Relaxed structures from a DFT study of Si on Ga's site next to a vacancy of O in InGaZnO4 (P2/m); Ga and Zn ordered in rows

They can include metastable forms, forms that only their symmetry keeps from distorting, and reference structures, such as a clean host or a free molecule. Many lattices were held, and may come from another functional. Learned potentials proposed many of the starting structures, and made any amorphous part.

A supercell with the defect (11 Ga, 12 In, 47 O, 1 Si and 12 Zn atoms, charge +1), relaxed in HSE06:
83
Lattice="1.6403 4.7527 -8.5799 1.5974 -6.6892 -8.6074 -9.9304 5.6838 -0.0275" pbc="T T T"
O -5 2.829 -16.856
O -1.748 0.872 -15.012
O -6.668 3.781 -14.933
Ga -5.027 2.808 -14.769
Zn -0.073 -0.087 -14.615
O -3.367 -0.108 -12.78
O -5.034 2.8 -12.826
O -6.679 5.672 -12.777
O -1.657 2.804 -12.697
O 1.586 -2.858 -12.623
O -0.016 -0.053 -12.616
In -3.352 3.766 -11.779
In -5.024 0.914 -11.676
In -1.699 0.911 -11.657
In -6.658 3.764 -11.675
In 1.621 0.938 -11.597
In -0.01 -1.912 -11.507
O -3.376 1.873 -10.692
O -4.98 4.7 -10.695
O -0.106 -3.859 -10.606
O -1.728 -0.986 -10.592
O -1.7 4.686 -10.602
O -6.647 7.569 -10.629
O -5.053 -0.953 -10.488
O 1.663 -0.967 -10.466
O -6.66 1.874 -10.532
O -0.051 1.887 -10.496
Zn -3.342 2.15 -8.72
Zn -4.763 4.594 -8.719
Ga -1.934 4.576 -8.688
Zn -0.082 -3.884 -8.604
Zn -1.709 -0.935 -8.593
Ga -6.653 1.882 -8.587
Zn 1.574 4.748 -8.619
Zn -6.617 7.544 -8.633
Ga -5.029 -0.961 -8.547
Ga -0.072 1.909 -8.547
Ga -8.275 4.715 -8.547
Ga -3.338 7.528 -8.517
O -3.428 -2.001 -8.384
O 1.549 0.923 -8.352
O 0.023 -1.896 -8.261
O -8.251 0.938 -8.302
O -4.99 0.965 -8.327
O -6.606 3.773 -8.337
O -0.204 3.796 -8.302
O -1.76 6.475 -8.322
O -1.738 1.05 -8.199
O -4.92 6.529 -8.198
O -5.054 -0.981 -6.443
O -6.726 1.849 -6.418
O -0.045 1.881 -6.399
O -8.313 4.686 -6.434
O -0.015 -3.818 -6.34
O -1.619 -0.895 -6.337
O -6.537 7.59 -6.324
O -3.275 2.23 -6.246
O -4.668 4.608 -6.244
O -1.966 4.582 -6.22
Zn -3.336 -1.926 -6.095
Ga -0.009 -1.914 -6.132
Ga -8.314 0.911 -6.146
Zn -4.995 0.981 -6.1
Ga -1.659 1.006 -6.122
Ga -4.922 6.612 -6.108
Zn -6.604 3.765 -6.038
Zn -0.062 3.81 -6.021
Zn -8.278 6.633 -6.04
Si -3.312 3.804 -5.741
O -0.014 -1.928 -4.182
O -1.703 0.974 -4.196
O -4.94 0.984 -4.117
O -3.345 3.793 -4.098
O -6.579 3.829 -4.046
O -8.271 6.648 -4.049
In -1.669 -0.977 -3.104
In -6.638 1.876 -3.097
In -3.33 1.851 -2.976
In -0.011 1.907 -3.016
In -8.295 4.734 -3.046
In -5.01 4.759 -2.898
O -0.064 -0.025 -2.036
O -4.979 2.814 -1.89

A supercell with the defect (11 Ga, 12 In, 47 O, 1 Si and 12 Zn atoms, charge +1), relaxed in PBEsol:
83
Lattice="1.6403 4.7527 -8.5799 1.5974 -6.6892 -8.6074 -9.9304 5.6838 -0.0275" pbc="T T T"
O -5.004 2.824 -16.856
O -1.745 0.874 -15.016
O -6.679 3.772 -14.946
Ga -5.031 2.804 -14.778
Zn -0.074 -0.09 -14.624
O -3.366 -0.11 -12.782
O -5.036 2.798 -12.834
O -6.677 5.672 -12.784
O -1.655 2.802 -12.713
O 1.581 -2.857 -12.639
O -0.017 -0.057 -12.632
In -3.351 3.766 -11.787
In -5.023 0.915 -11.674
In -1.699 0.911 -11.655
In -6.658 3.763 -11.675
In 1.621 0.937 -11.598
In -0.01 -1.912 -11.502
O -3.375 1.88 -10.675
O -4.973 4.697 -10.681
O -0.103 -3.86 -10.585
O -1.726 -0.981 -10.574
O -1.709 4.675 -10.586
O -6.644 7.568 -10.616
O 1.667 -0.966 -10.46
O -5.058 -0.95 -10.482
O -6.663 1.874 -10.524
O -0.051 1.886 -10.492
Zn -3.35 2.18 -8.708
Zn -4.739 4.573 -8.71
Ga -1.941 4.572 -8.664
Zn -0.082 -3.885 -8.593
Zn -1.708 -0.927 -8.584
Ga -6.646 1.887 -8.575
Zn 1.573 4.746 -8.611
Zn -6.61 7.539 -8.627
Ga -5.024 -0.956 -8.541
Ga -0.072 1.912 -8.54
Ga -8.268 4.719 -8.54
Ga -3.337 7.528 -8.509
O -3.417 -1.995 -8.376
O 0.018 -1.897 -8.256
O -8.254 0.935 -8.294
O 1.559 0.931 -8.342
O -4.972 0.977 -8.315
O -6.587 3.784 -8.322
O -0.198 3.805 -8.288
O -1.75 6.476 -8.309
O -1.756 1.058 -8.201
O -4.923 6.511 -8.199
O -0.028 -3.824 -6.351
O -5.051 -0.976 -6.447
O -1.63 -0.898 -6.351
O -6.719 1.854 -6.424
O -0.042 1.882 -6.405
O -8.306 4.689 -6.437
O -3.285 2.22 -6.264
O -4.681 4.604 -6.262
O -1.965 4.583 -6.252
O -6.546 7.581 -6.34
Ga -8.317 0.908 -6.155
Zn -3.337 -1.925 -6.104
Ga -0.012 -1.915 -6.139
Zn -4.991 0.983 -6.105
Ga -1.668 1.006 -6.126
Ga -4.927 6.605 -6.114
Zn -6.6 3.768 -6.045
Zn -0.065 3.811 -6.029
Zn -8.28 6.633 -6.048
Si -3.317 3.801 -5.747
O -0.012 -1.927 -4.188
O -1.705 0.975 -4.195
O -4.934 0.987 -4.13
O -6.575 3.831 -4.06
O -3.339 3.796 -4.092
O -8.272 6.648 -4.064
In -1.67 -0.978 -3.101
In -6.637 1.875 -3.097
In -3.329 1.848 -2.963
In -0.011 1.907 -3.015
In -8.294 4.734 -3.046
In -5.008 4.759 -2.892
O -0.064 -0.026 -2.02
O -4.981 2.812 -1.883

A supercell with the defect (11 Ga, 12 In, 47 O, 1 Si and 12 Zn atoms, charge +1), relaxed in RPBE:
83
Lattice="1.6403 4.7527 -8.5799 1.5974 -6.6892 -8.6074 -9.9304 5.6838 -0.0275" pbc="T T T"
O -5.004 2.824 -16.866
O -1.747 0.872 -15.008
O -6.682 3.771 -14.945
Ga -5.031 2.803 -14.783
Zn -0.07 -0.099 -14.627
O -3.367 -0.117 -12.781
O -5.039 2.796 -12.839
O -6.677 5.673 -12.787
O -1.652 2.8 -12.72
O 1.576 -2.854 -12.642
O -0.015 -0.062 -12.636
In -3.353 3.766 -11.797
In -5.023 0.916 -11.675
In -1.702 0.911 -11.66
In -6.657 3.764 -11.675
In 1.62 0.938 -11.599
In -0.01 -1.912 -11.491
O -3.375 1.881 -10.672
O -4.972 4.697 -10.677
O -0.104 -3.862 -10.578
O -1.726 -0.977 -10.569
O -1.715 4.664 -10.577
O -6.643 7.568 -10.615
O 1.673 -0.964 -10.458
O -5.066 -0.945 -10.48
O -6.665 1.875 -10.526
O -0.053 1.885 -10.492
Zn -3.352 2.227 -8.703
Zn -4.694 4.545 -8.703
Ga -1.969 4.555 -8.651
Zn -0.09 -3.889 -8.587
Zn -1.709 -0.916 -8.579
Ga -6.641 1.892 -8.578
Zn 1.564 4.742 -8.611
Zn -6.601 7.532 -8.629
Ga -5.025 -0.947 -8.542
Ga -0.077 1.912 -8.542
Ga -8.257 4.719 -8.54
Ga -3.34 7.523 -8.506
O -3.418 -1.996 -8.387
O 0.021 -1.896 -8.269
O -8.25 0.936 -8.302
O 1.557 0.935 -8.346
O -4.958 0.987 -8.324
O -6.568 3.792 -8.329
O -0.211 3.808 -8.289
O -1.753 6.463 -8.312
O -1.77 1.069 -8.208
O -4.922 6.491 -8.205
O -5.051 -0.971 -6.439
O -6.715 1.856 -6.417
O -0.046 1.883 -6.397
O -8.301 4.687 -6.432
O -0.03 -3.824 -6.348
O -1.629 -0.893 -6.347
O -3.287 2.228 -6.261
O -4.675 4.595 -6.259
O -1.977 4.576 -6.262
O -6.542 7.579 -6.338
Ga -8.313 0.91 -6.158
Zn -3.336 -1.925 -6.112
Ga -0.01 -1.913 -6.14
Zn -4.977 0.991 -6.111
Ga -1.675 1.01 -6.124
Zn -8.28 6.636 -6.053
Ga -4.928 6.595 -6.112
Zn -6.587 3.777 -6.047
Zn -0.072 3.819 -6.032
Si -3.318 3.799 -5.736
O -0.011 -1.927 -4.191
O -1.711 0.976 -4.192
O -4.928 0.992 -4.133
O -6.571 3.835 -4.06
O -3.335 3.797 -4.089
O -8.274 6.649 -4.069
In -1.673 -0.978 -3.1
In -6.637 1.874 -3.101
In -0.012 1.907 -3.017
In -8.295 4.734 -3.048
In -3.33 1.843 -2.948
In -5.009 4.758 -2.878
O -0.067 -0.027 -2.018
O -4.986 2.808 -1.878

A supercell with the defect (11 Ga, 12 In, 47 O, 1 Si and 12 Zn atoms, charge +1), relaxed in r2SCAN:
83
Lattice="1.6403 4.7527 -8.5799 1.5974 -6.6892 -8.6074 -9.9304 5.6838 -0.0275" pbc="T T T"
O -5.004 2.828 -16.857
O -1.746 0.868 -15.017
O -6.679 3.774 -14.945
Ga -5.032 2.805 -14.783
Zn -0.071 -0.095 -14.623
O -3.366 -0.112 -12.785
O -5.039 2.798 -12.838
O -6.677 5.673 -12.787
O -1.653 2.802 -12.716
O 1.58 -2.856 -12.634
O -0.015 -0.058 -12.628
In -3.352 3.766 -11.798
In -5.024 0.915 -11.678
In -1.7 0.912 -11.658
In -6.658 3.764 -11.676
In 1.62 0.938 -11.598
In -0.011 -1.912 -11.497
O -3.376 1.881 -10.685
O -4.973 4.697 -10.687
O -0.104 -3.861 -10.586
O -1.727 -0.981 -10.575
O -1.708 4.675 -10.594
O -6.645 7.569 -10.617
O 1.669 -0.965 -10.458
O -5.058 -0.949 -10.48
O -6.661 1.875 -10.523
O -0.053 1.887 -10.49
Zn -3.348 2.18 -8.717
Zn -4.735 4.573 -8.715
Ga -1.947 4.567 -8.675
Zn -0.086 -3.887 -8.591
Zn -1.709 -0.929 -8.582
Ga -6.645 1.888 -8.574
Zn 1.566 4.745 -8.611
Zn -6.612 7.54 -8.627
Ga -5.025 -0.954 -8.54
Ga -0.073 1.911 -8.538
Ga -8.263 4.718 -8.539
Ga -3.337 7.524 -8.505
O -3.422 -1.999 -8.377
O 0.025 -1.897 -8.259
O -8.251 0.936 -8.294
O 1.555 0.93 -8.343
O -4.972 0.976 -8.32
O -6.583 3.785 -8.328
O -0.208 3.805 -8.291
O -1.752 6.466 -8.312
O -1.755 1.058 -8.201
O -4.924 6.509 -8.199
O -5.052 -0.976 -6.445
O -6.717 1.855 -6.425
O -0.046 1.883 -6.404
O -8.303 4.688 -6.437
O -0.025 -3.822 -6.35
O -1.625 -0.894 -6.349
O -3.281 2.231 -6.251
O -6.542 7.583 -6.338
Ga -8.315 0.91 -6.158
O -4.669 4.601 -6.249
O -1.972 4.579 -6.233
Zn -3.334 -1.929 -6.109
Ga -0.01 -1.913 -6.142
Zn -4.984 0.986 -6.108
Ga -1.673 1.01 -6.129
Ga -4.928 6.598 -6.117
Zn -6.593 3.771 -6.045
Zn -0.069 3.815 -6.029
Zn -8.28 6.636 -6.05
Si -3.315 3.802 -5.735
O -0.012 -1.927 -4.191
O -1.706 0.978 -4.198
O -4.934 0.991 -4.13
O -6.574 3.831 -4.056
O -3.342 3.794 -4.091
O -8.272 6.649 -4.062
In -1.67 -0.977 -3.104
In -6.637 1.875 -3.097
In -3.329 1.848 -2.962
In -0.011 1.908 -3.015
In -8.295 4.735 -3.047
In -5.009 4.759 -2.888
O -0.066 -0.026 -2.023
O -4.981 2.81 -1.878
